Relaxed structures from a DFT study of the reaction N-AlMe2* + H → N-AlMe* + CH4 (ligand's removal by a hydrogen atom; following N-H* + AlMe3 → N-AlMe2* + CH4; the grafted Al is bonded to one N and one NH2 of the surface) on AlN(10-10), with one NH2 on each top Al and one H on each top N

They can include metastable forms and reference structures, such as a clean host or a free molecule. Learned potentials proposed many of the starting structures, and made any amorphous part.

A slab (Al49CH38N60, net moment 1 μB), relaxed in r2SCAN+rVV10 with the first 72 atoms held:
148
Lattice="10.556 0 0 -4.6852 8.7729 0 0 0 30" pbc="T T F"
H 1.182 0.505 6
H 3.919 1.971 6
H 6.657 3.428 6
H -1.161 4.895 6
H 1.577 6.352 6
H 4.315 7.818 6
H 2.739 0.37 6.476
H 5.476 1.83 6.475
H 8.215 3.294 6.476
H 0.396 4.754 6.475
H 3.135 6.218 6.476
H 5.872 7.679 6.476
N 1.778 0.233 6.77
N 4.515 1.695 6.77
N 7.253 3.156 6.771
N -0.566 4.62 6.77
N 2.173 6.081 6.771
N 4.91 7.544 6.77
H 8.093 1.277 7.665
H 0.274 2.738 7.665
H 3.012 4.201 7.665
H 5.75 5.662 7.665
H -2.068 7.125 7.665
H 0.67 8.586 7.665
Al 1.391 0.721 8.49
Al 4.128 2.183 8.49
Al 6.866 3.645 8.49
Al -0.952 5.107 8.49
Al 1.786 6.569 8.49
Al 4.524 8.031 8.49
N 8.298 0.921 8.607
N 0.48 2.384 8.607
N 3.218 3.846 8.607
N 5.956 5.308 8.607
N -1.863 6.77 8.607
N 0.875 8.232 8.607
N 3.023 0.95 9.423
N 5.761 2.412 9.423
N -2.057 3.875 9.423
N 0.681 5.337 9.423
N 3.418 6.799 9.423
N -4.4 8.261 9.423
Al 6.633 0.752 9.457
Al 9.371 2.214 9.457
Al 1.553 3.676 9.457
Al 4.29 5.138 9.457
Al 7.028 6.6 9.457
Al -0.79 8.062 9.457
Al 0.003 0.001 11.213
N 6.924 0.212 11.232
Al 2.741 1.463 11.213
N -0.894 1.674 11.232
Al 5.479 2.925 11.213
N 1.843 3.136 11.232
Al -2.339 4.387 11.213
N 4.581 4.598 11.232
Al 0.398 5.849 11.213
N -3.237 6.06 11.232
Al 3.136 7.311 11.213
N -0.499 7.522 11.232
Al 5.278 0.001 12.131
N 1.648 0.213 12.116
Al 8.016 1.463 12.131
N 4.386 1.676 12.116
Al 0.198 2.925 12.131
N 7.124 3.138 12.116
Al 2.936 4.387 12.131
N -0.694 4.6 12.116
Al 5.673 5.849 12.131
N 2.043 6.062 12.116
Al -2.145 7.311 12.131
N 4.781 7.524 12.116
Al 1.369 0.731 13.905
N 8.295 0.944 13.916
Al 4.109 2.194 13.903
N 0.476 2.407 13.921
Al 6.846 3.658 13.905
N 3.213 3.868 13.92
Al -0.969 5.121 13.908
N 5.951 5.331 13.921
Al 1.764 6.578 13.91
N -1.867 6.791 13.918
Al 4.499 8.04 13.908
N 0.872 8.253 13.92
Al 6.655 0.728 14.817
N 3.019 0.941 14.798
Al -1.172 2.194 14.818
N 5.756 2.403 14.8
Al 1.567 3.66 14.822
N -2.061 3.87 14.803
Al 4.302 5.122 14.82
N 0.673 5.332 14.819
Al -3.511 6.583 14.821
N 3.406 6.793 14.814
Al -0.774 8.035 14.817
N 6.145 8.253 14.8
Al 10.539 0.026 16.574
N 6.935 0.209 16.61
Al 2.724 1.49 16.57
N 9.646 1.676 16.607
Al 5.459 2.954 16.569
N 1.843 3.148 16.611
Al -2.348 4.415 16.574
N 4.581 4.609 16.608
Al 0.423 5.864 16.616
N -3.22 6.071 16.612
Al 3.102 7.298 16.609
N -0.489 7.512 16.608
N 1.655 0.194 17.398
N 4.399 1.649 17.412
N 7.124 3.138 17.411
N -0.684 4.569 17.442
N 4.791 7.505 17.419
Al 8.009 1.467 17.541
Al 0.216 2.88 17.536
Al 2.943 4.391 17.539
Al 5.697 5.831 17.532
N 2.038 6.058 17.539
Al -2.129 7.32 17.54
Al 0.602 8.764 17.481
H 1.432 0.609 18.319
H 4.167 2.019 18.346
H 6.897 3.491 18.35
H -0.845 4.838 18.413
H 4.626 7.744 18.403
N 0.538 2.248 19.209
N 3.359 3.807 19.224
N 8.06 1.195 19.343
N 6.033 5.333 19.264
N -1.848 7.099 19.33
N 0.933 8.265 19.264
Al 1.941 6.591 19.393
H 4.309 3.969 19.542
H 6.933 5.657 19.605
H 6.178 0.239 19.687
H 0.036 8.168 19.746
H 8.387 0.375 19.84
H -0.224 1.948 19.799
H 1.322 2.537 19.774
H -1.321 6.393 19.824
H 8.057 1.98 19.982
H 2.754 3.903 20.026
H 5.347 5.592 19.966
H -2.503 7.507 19.984
H 0.261 4.719 20.277
C 0.906 5.5 20.699
H 0.278 6.165 21.303
H 1.554 4.986 21.415
